Relaxed structures: amorphous Si61Ge39 oxide

A learned potential made each cell by melting and quenching, and DFT then relaxed it at 0 K.

A cell of the glass, with its volume free (Ge13O66Si20), relaxed in r2SCAN+rVV10:
99
Lattice="11.3671 0 0 0 11.3671 0 0 0 11.3671" pbc="T T T"
Si 0.224 10.562 0.314
Si 5.443 11.157 0.284
O 3.888 0.203 0.464
O 11.008 6.483 0.466
O 6.373 0.99 0.934
Ge 4.235 3.789 0.889
O 1.637 10.124 0.907
Si 3.601 6.783 0.981
O 8.898 7.866 0.965
Si 10.549 7.985 0.988
O 5.761 9.73 1.013
O 3.29 5.211 1.129
O 10.858 0.141 1.448
O 5.89 4.206 1.441
O 2.239 7.475 1.441
O 3.26 2.557 1.598
O 4.82 7.346 1.924
Ge 3.373 0.843 2.012
Si 4.998 8.934 2.235
O 11.351 8.429 2.299
Ge 1.814 8.981 2.259
O 3.569 9.62 2.432
Si 0.215 0.768 2.727
Ge 6.373 1.131 2.687
O 1.819 0.607 2.772
O 11.22 2.355 2.995
Si 6.056 4.125 3.055
O 4.713 0.76 3.184
O 7.525 11.29 3.231
O 6.796 2.696 3.364
O 4.502 4.166 3.52
O 5.946 9.079 3.534
O 6.721 5.326 3.92
O 10.859 0.103 4.043
O 2.143 3.084 4.002
O 1.663 9.498 3.978
Si 0.574 3.184 4.166
Si 7.031 10.06 4.189
O 11.22 4.579 4.333
Si 3.452 3.765 4.639
O 9.625 6.814 4.612
O 8.283 9.124 4.594
O 1.056 7.123 4.678
Ge 11.119 6.117 5.121
O 9.052 2.385 5.212
Si 1.626 8.54 5.244
Ge 10.183 1.064 5.3
O 2.758 5.056 5.33
O 6.372 10.839 5.433
Si 6.595 5.6 5.535
Si 8.671 7.819 5.457
O 0.332 2.24 5.627
O 4.216 2.7 5.571
O 3.105 8.045 5.823
O 7.417 6.927 5.93
O 5.113 5.899 6.128
O 7.203 4.216 6.166
Ge 3.435 6.376 6.265
O 0.717 9.262 6.412
O 9.684 11.207 6.397
Si 8.095 2.902 6.46
Si 6.39 0.213 6.848
O 11.237 5.96 6.849
O 9.441 8.355 6.783
O 7.201 1.622 6.852
Ge 10.487 9.717 6.981
Si 4.111 2.056 7.052
O 4.867 0.64 7.207
Si 1.052 2.334 7.21
O 2.526 1.73 7.252
O 9.101 3.301 7.681
O 1.099 3.848 7.662
O 2.494 6.125 7.738
O 7.072 10.501 7.836
Si 1.011 5.456 7.893
O 0.012 1.406 7.957
O 4.749 3.198 7.98
O 10.469 10.166 8.653
O 5.575 8.278 8.98
O 5.553 5.619 9.101
Ge 10.626 0.449 9.209
Ge 6.574 9.697 9.283
Ge 8.815 3.05 9.402
Ge 5.526 3.892 9.365
O 0.474 5.79 9.362
O 9.215 1.355 9.722
O 7.115 3.258 9.712
O 9.082 6.789 9.873
Si 5.461 6.986 9.984
O 5.743 11.002 10.081
O 7.976 9.181 10.169
O 9.846 4.082 10.374
Ge 10.417 5.761 10.359
O 0.434 0.235 10.453
O 4.412 3.378 10.581
O 4.075 7.056 10.806
Si 8.175 7.726 10.881
O 6.719 7.026 11.015
O 10.766 9.228 11.274

A cell of the glass, with its volume free (Ge13O66Si20), relaxed in r2SCAN+rVV10:
99
Lattice="11.5172 0 0 0 11.5172 0 0 0 11.5172" pbc="T T T"
O 7.854 9.09 0.074
O 1.275 5.135 0.193
O 10.019 1.399 0.448
O 3.316 3.506 0.406
O 0.743 8.061 0.396
Ge 11.324 9.57 0.42
Si 8.646 2.259 0.467
O 0.924 2.394 0.502
O 0.531 11.151 0.77
Si 0.001 1.169 1.042
Si 4.297 2.357 0.964
Si 8.486 8.832 1.513
O 10.063 9.172 1.545
O 5.548 3.069 1.669
O 8.15 7.286 1.89
O 3.456 1.48 2.034
O 8.144 2.523 1.977
O 9.624 5.032 2.432
O 7.835 9.909 2.534
Si 6.854 3.295 2.572
O 7.054 4.908 2.622
O 11.471 1.305 2.652
Si 8.305 5.926 2.738
O 0.515 3.892 3.091
O 11.317 6.89 3.366
Ge 10.963 5.185 3.55
O 2.519 11.127 3.548
Si 3.102 1.125 3.564
O 5.686 8.967 3.595
Si 0.417 2.395 3.741
Si 7.009 9.901 3.905
O 6.631 2.618 4.017
O 1.586 8.677 4.074
O 1.937 2.054 4.215
O 8.495 6.361 4.285
O 6.703 11.422 4.355
O 4.431 1.212 4.453
Si 0.681 7.453 4.618
O 3.703 7.074 4.689
Si 6.008 1.336 4.768
Ge 1.638 10.275 4.758
O 10.807 2.34 4.917
Ge 4.974 8.138 4.941
O 1.476 6.093 5.019
O 7.871 9.033 5.009
O 11.478 10.696 5.157
O 10.63 5.024 5.275
Ge 8.037 7.395 5.562
O 6.253 6.967 5.72
O 11.273 8.014 5.87
Ge 2.853 6.146 6.106
Ge 10.642 3.543 6.188
O 5.038 9.36 6.16
O 6.188 1.686 6.33
O 4.373 5.199 6.345
O 2.389 10.374 6.333
Ge 10.965 9.634 6.486
Si 5.644 5.931 6.956
O 8.727 6.674 6.984
O 9.285 9.559 6.957
O 9.18 3.858 7.102
O 2.619 7.634 7.167
Ge 3.839 10.053 7.225
O 0.323 2.873 7.276
O 6.825 4.915 7.3
O 7.058 11.05 7.355
O 2.061 5.217 7.528
O 4.456 0.128 7.574
Si 5.961 0.709 7.59
Si 8.394 5.181 7.63
O 0.25 10.228 7.924
Si 8.326 10.335 8.016
O 5.359 6.987 8.128
Ge 2.086 6.617 8.567
O 9.245 11.5 8.702
O 3.971 9.27 8.774
O 6.197 1.463 8.998
Ge 0.399 2.762 9.004
O 7.727 9.223 9.029
O 8.619 5.33 9.215
Ge 10.899 11.121 9.161
Si 4.573 7.838 9.276
O 0.575 6.821 9.399
O 0.215 1.085 9.533
O 10.745 3.852 9.675
O 1.852 3.332 9.772
O 3.344 6.903 9.798
Si 9.59 4.729 10.363
O 5.675 8.2 10.404
Si 6.841 9.33 10.388
O 10.663 9.876 10.36
Si 6.18 0.895 10.518
O 6.165 10.796 10.486
Ge 0.36 6.524 11.122
O 7.53 1.385 11.232
O 10.204 5.99 11.204
O 4.862 1.408 11.301
O 8.755 3.727 11.308
Si 1.803 3.619 11.384

A cell of the glass, with its volume free (Ge13O68Si21), relaxed in r2SCAN+rVV10:
102
Lattice="11.8648 0 0 0 11.8648 0 0 0 11.8648" pbc="T T T"
Si 7.702 7.573 0.086
O 3.091 9.948 0.434
O 10.173 3.851 0.638
O 1.844 7.002 0.811
O 9.02 6.923 0.856
O 7.2 8.856 0.92
O 7.308 3.9 1.037
Si 6.853 10.439 0.991
Ge 8.859 3.509 1.74
O 5.396 10.579 1.675
Si 3.93 9.929 1.822
O 7.939 11.267 1.84
O 4.102 8.333 2.146
O 8.948 1.861 2.203
Ge 2.72 7.26 2.294
Ge 9.022 6.44 2.54
O 2.631 1.654 2.594
Si 8.561 0.449 2.899
O 3.124 10.814 2.909
O 9.099 4.722 2.98
O 3.162 5.703 2.995
O 7.531 7.069 3.218
Si 2.261 0.225 3.379
O 0.703 11.676 3.371
O 10.311 7.1 3.478
O 1.765 8.116 3.506
O 9.916 11.664 3.488
O 0.641 5.57 3.669
Si 3.09 2.334 4.039
O 7.47 0.738 4.064
O 4.645 2.759 4.113
Si 2.135 5.225 4.188
Si 11.277 11.421 4.312
O 6.333 4.93 4.449
O 2.266 3.651 4.506
Ge 11.206 6.186 4.673
O 2.725 0.918 4.826
Ge 7.158 6.43 4.786
O 11.271 9.902 4.87
Ge 2.471 7.942 5.117
O 4.099 8.526 5.099
Ge 5.571 3.619 5.308
O 10.874 4.681 5.509
O 2.426 6.203 5.484
O 11.365 0.571 5.575
Si 7.526 1.142 5.635
O 6.495 7.735 5.721
O 8.55 6.071 5.789
O 9.01 1.722 5.924
O 11.444 7.429 5.884
O 6.536 2.364 6.02
O 1.607 9.023 6.146
Si 11.842 8.99 6.078
Si 5.134 8.36 6.325
O 7.213 11.667 6.481
O 4.638 4.405 6.558
Si 10.37 1.254 6.653
O 5.41 9.801 6.982
Ge 10.889 4.251 7.192
O 11.126 2.53 7.302
O 4.524 7.282 7.39
Ge 8.393 5.996 7.546
O 11.393 9.574 7.5
Si 6.618 10.683 7.61
O 9.875 0.13 7.727
Ge 5.04 5.646 7.73
O 9.354 4.605 7.983
O 0.224 5.246 8.02
O 6.76 5.679 8.084
O 9.1 7.449 8.189
O 7.658 9.592 8.191
Ge 10.725 10.742 8.582
O 6.146 11.626 8.831
O 2.787 0.758 8.98
O 4.117 5.167 9.096
Si 8.629 8.692 9.12
O 11.783 11.743 9.534
Si 0.117 5.329 9.642
O 9.796 9.71 9.623
O 2.003 9.962 9.928
Ge 1.589 11.657 9.901
O 11.413 3.822 10.085
O 1.482 5.922 10.229
O 4.669 10.015 10.231
Si 5.591 11.353 10.317
Si 3.324 1.416 10.415
O 3.384 3.01 10.438
O 10.73 6.135 10.385
O 7.975 8.072 10.45
Si 4.232 4.374 10.494
O 8.315 4.629 10.559
O 3.3 7.81 10.65
O 4.772 0.795 10.81
O 5.767 4.04 10.823
Si 3.273 9.413 10.779
Ge 10.023 4.58 10.927
O 2.111 0.742 11.326
Si 2.536 6.531 11.28
O 6.799 11.065 11.356
Si 7.015 4.739 11.542
O 3.604 5.36 11.617
O 6.673 6.31 11.853

A cell of the glass, with its volume free (Ge13O66Si20), relaxed in r2SCAN+rVV10:
99
Lattice="11.5671 0 0 0 11.5671 0 0 0 11.5671" pbc="T T T"
Ge 2.514 5.429 0.28
Si 7.925 0.112 0.409
Ge 11.199 0.662 0.38
O 9.458 0.651 0.492
O 6.341 6.473 0.54
O 0.747 10.907 0.452
O 8.108 10.078 0.566
O 4.143 9.141 0.659
Si 0.526 9.327 0.715
O 8.661 7.592 1.075
O 3.353 6.667 1.206
O 7.041 0.993 1.44
O 1.496 4.556 1.371
O 10.618 9.244 1.383
Si 9.015 9.112 1.485
Si 7.493 6.635 1.665
Si 3.269 8.226 1.678
O 1.708 8.726 1.666
O 0.082 1.577 1.775
O 8.077 5.167 1.969
O 10.909 5.59 2.506
O 9.548 3.077 2.625
Si 0.75 4.809 2.78
O 5.438 10.976 2.82
Ge 6.348 0.886 3.032
Si 10.909 2.268 3.024
Ge 9.425 4.784 2.977
O 8.491 9.484 2.977
O 7.081 7.286 3.105
O 3.987 8.425 3.123
O 0.415 3.391 3.519
O 5.254 2.149 3.597
O 1.687 5.663 3.783
Ge 4.897 9.714 3.89
Si 7.686 8.518 4.006
O 7.689 0.873 4.125
O 10.4 1.237 4.165
O 4.121 4.57 4.654
O 9.316 5.129 4.709
O 6.364 9.169 4.703
O 6.781 4.231 4.808
Ge 5.309 3.315 4.92
O 3.772 10.486 4.944
Si 8.991 1.21 5.002
O 8.848 8.154 5.059
Ge 2.561 5.131 5.187
Ge 8.247 4.207 5.752
O 8.803 2.569 5.866
O 9.1 -0.001 6.041
O 1.69 9.123 5.973
O 1.862 3.795 6.074
O 11.107 7.254 6.168
Si 2.766 10.311 6.179
O 1.954 0.159 6.335
O 2.472 6.512 6.267
Si 9.75 8.147 6.399
O 5.222 2.569 6.499
Ge 1.182 7.622 6.702
O 10.321 9.551 6.984
O 7.951 4.887 7.339
Si 9.859 11.047 7.347
O 8.64 7.672 7.486
O 3.683 10.075 7.512
O 11.095 0.45 7.745
Si 1.942 3.807 7.691
Ge 1.239 0.689 7.847
O 6.805 1.12 8.036
Si 5.435 1.977 7.988
O 10.52 3.356 8.098
O 1.549 2.347 8.239
O 3.42 4.266 8.154
O 4.204 0.988 8.316
O 0.967 4.943 8.314
Ge 8.545 6.193 8.355
O 1.086 7.801 8.425
O 8.849 11.134 8.611
O 10.207 6.01 8.818
Si 3.632 11.116 8.764
Si 11.077 4.678 8.935
O 2.044 11.33 9.101
Si 7.876 0.736 9.176
O 5.542 3.073 9.206
O 8.696 2.067 9.619
Ge 10.364 2.477 9.647
Ge 4.373 4.304 9.61
O 5.096 5.864 9.773
O 7.648 6.403 9.811
Si 1.606 7.717 9.936
O 3.118 8.281 9.994
O 4.45 10.538 10.014
O 11.455 1.295 10.334
O 5.769 8.285 10.292
O 10.905 4.003 10.434
O 7.187 0.254 10.543
Si 6.231 6.747 10.502
O 1.617 6.21 10.565
Si 4.388 9.051 10.634
O 0.58 8.576 10.854
O 3.477 4.147 11.113

A cell of the glass, with its volume free (Ge13O66Si20), relaxed in r2SCAN+rVV10:
99
Lattice="11.4181 0 0 0 11.4181 0 0 0 11.4181" pbc="T T T"
O 11.031 0.475 0.068
O 2.218 5.058 0.298
O 3.368 9.368 0.455
O 3.036 1.879 0.808
Ge 1.955 3.35 0.831
O 7.483 3.666 0.76
Ge 0.201 10.435 0.827
Si 6.503 4.959 0.977
O 10.851 6.228 1.111
O 7.411 6.239 1.393
Ge 8.529 10.281 1.5
O 10.231 9.847 1.744
O 0.539 2.805 1.837
O 7.647 8.83 1.857
Si 3.083 10.042 1.865
O 1.527 10.571 1.954
O 5.421 4.764 2.124
O 4.14 11.235 2.088
Si 3.628 1.355 2.236
O 2.825 3.926 2.387
O 7.823 0.169 2.464
Si 7.785 7.352 2.496
Si 10.804 6.663 2.633
O 4.824 2.307 2.791
Si 4.331 3.872 2.907
O 0.342 7.989 2.945
O 3.271 8.857 2.938
O 9.296 7.068 3.065
Ge 0.957 2.037 3.35
O 2.488 1.225 3.408
O 0.11 5.61 3.587
O 11.114 0.87 3.762
O 6.787 7.272 3.77
Ge 7.404 0.723 4.08
O 9.737 3.53 4.061
O 7.176 2.433 4.384
O 4.317 4.441 4.413
Si 3.364 8.494 4.473
Ge 0.222 8.7 4.495
O 5.883 0.065 4.686
O 1.038 3.14 4.72
Ge 11.194 4.314 4.665
O 3.167 6.918 4.709
O 10.49 9.937 4.696
O 7.56 5.064 4.892
Si 10.374 0.132 4.981
O 8.789 0.4 5.092
Ge 8.327 3.53 5.094
O 4.694 9.117 5.109
O 1.945 9.297 5.108
Si 6.863 6.468 5.18
Si 3.999 5.666 5.383
O 5.401 6.32 5.835
Si 5.471 10.391 5.792
O 0.274 7.832 6.056
O 10.987 4.985 6.24
O 7.671 7.322 6.287
O 10.99 0.494 6.431
O 6.878 9.937 6.464
O 3.237 5.092 6.657
Si 1.395 8.807 6.743
O 8.905 3.401 6.755
O 4.408 10.746 7.008
O 2.792 8.266 7.298
Si 10.125 4.291 7.433
Ge 7.015 8.49 7.426
O 0.706 9.939 7.626
Si 11.365 11.382 7.917
Ge 4.013 9.358 8.04
O 2.641 2.995 8.15
Si 3.391 4.43 8.117
O 9.551 5.561 8.242
O 11.066 3.318 8.312
O 5.448 8.398 8.269
O 8.358 8.43 8.546
O 1.011 0.912 8.642
O 4.961 4.35 8.566
O 6.886 6.193 8.814
O 10.034 11.238 8.857
Ge 1.135 2.625 8.988
Ge 8.547 6.743 9.009
O 2.576 5.389 9.086
O 3.104 9.827 9.422
Si 6.2 4.867 9.465
O 7.423 3.798 9.585
O 0.258 5.929 10.122
Si 1.858 5.91 10.411
Ge 9.598 0.36 10.473
O 8.825 1.893 10.537
O 2.401 7.428 10.485
O 9.231 6.872 10.601
Si 2.403 9.007 10.646
O 1.12 2.976 10.657
Si 8.389 3.395 10.843
O 0.859 9.475 10.921
O 9.71 4.323 10.987
O 5.735 5.224 10.982
Si 10.37 5.793 11.05
O 8.425 10.683 11.21

A cell of the glass, with its volume free (Ge13O68Si21), relaxed in r2SCAN+rVV10:
102
Lattice="11.4296 0 0 0 11.4296 0 0 0 11.4296" pbc="T T T"
O 0.162 3.013 0.146
O 0.991 8.367 0.311
O 8.194 6.206 0.447
Ge 10.601 1.603 0.454
O 0.045 5.621 0.53
Ge 11.063 7.312 0.458
O 6.157 7.812 0.542
Si 2.384 8.769 0.98
O 5.733 5.363 1.242
O 0.274 0.552 1.316
Si 6.838 6.556 1.292
Ge 2.024 0.457 1.362
O 9.378 2.038 1.656
O 2.33 10.214 1.706
O 7.053 3.206 1.854
O 10.299 7.864 1.927
O 4.269 3.382 2.156
Si 5.731 4.076 2.217
O 2.736 7.731 2.177
O 4.94 9.076 2.517
O 2.744 1.357 2.684
Si 8.343 2.708 2.724
O 7.047 6.841 2.909
O 7.97 9.906 2.993
Si 3.815 8.165 3.299
Si 3.686 2.478 3.393
Ge 6.285 9.657 3.423
Ge 10.708 7.594 3.605
O 7.72 1.601 3.75
O 8.969 3.931 3.654
O 5.963 4.633 3.723
O 4.493 6.799 3.793
O 10.722 5.887 3.874
O 5.766 11.174 4.012
Si 5.987 6.221 4.057
O 5.057 2.062 4.153
O 0.711 8.386 4.177
O 10.191 10.824 4.249
Si 8.937 9.837 4.318
Si 6.341 1.161 4.496
O 9.41 8.302 4.524
O 3.162 9.049 4.496
O 2.871 3.239 4.594
Si 9.701 4.951 4.717
O 6.284 8.554 4.803
Si 1.677 9.332 5.07
O 1.277 10.929 5.073
O 10.805 1.699 5.45
Ge 11.116 0.019 5.611
O 8.775 5.889 5.696
O 6.186 6.174 5.659
O 8.175 10.251 5.709
O 10.574 4.151 5.812
O 6.648 1.098 6.071
Si 3.135 3.728 6.13
O 3.781 5.209 6.156
Ge 6.943 9.173 6.312
Si 10.201 2.761 6.511
O 1.569 8.963 6.641
Si 4.991 6.099 6.741
O 8.604 2.669 6.763
O 4.107 2.698 6.93
O 1.729 3.85 6.943
O 4.45 7.579 7.105
O 5.676 9.923 7.232
Si 7.491 1.63 7.336
Ge 8.78 6.705 7.251
O 7.521 7.906 7.334
O 10.839 11.054 7.331
O 10.22 7.618 7.688
O 10.908 2.584 7.961
O 5.636 5.444 8.056
Si 4.784 8.843 8.068
O 8.282 0.5 8.19
Ge 1.759 9.686 8.218
O 6.369 2.283 8.296
Si 4.756 2.384 8.39
Ge 0.956 3.414 8.43
O 8.529 5.66 8.62
O 3.425 9.48 8.601
O 1.616 11.324 8.843
Ge 9.822 11.405 8.814
O 4.087 1.027 8.979
Si 10.522 8.402 9.086
O 0.669 8.728 9.144
O 9.632 9.747 9.316
O 1.906 2.379 9.406
O 4.428 3.602 9.427
O 5.624 8.424 9.386
O 0.491 4.711 9.503
Si 2.594 0.942 9.626
Si 5.292 4.961 9.56
O 10.141 0.882 10.319
O 6.69 4.59 10.283
Ge 8.265 5.317 10.318
O 4.422 6.102 10.332
O 10.168 7.451 10.38
O 9.547 4.206 10.668
Ge 4.88 7.737 10.793
Si 11.141 4.423 10.916
O 2.74 0.709 11.219
O 3.528 8.698 11.271
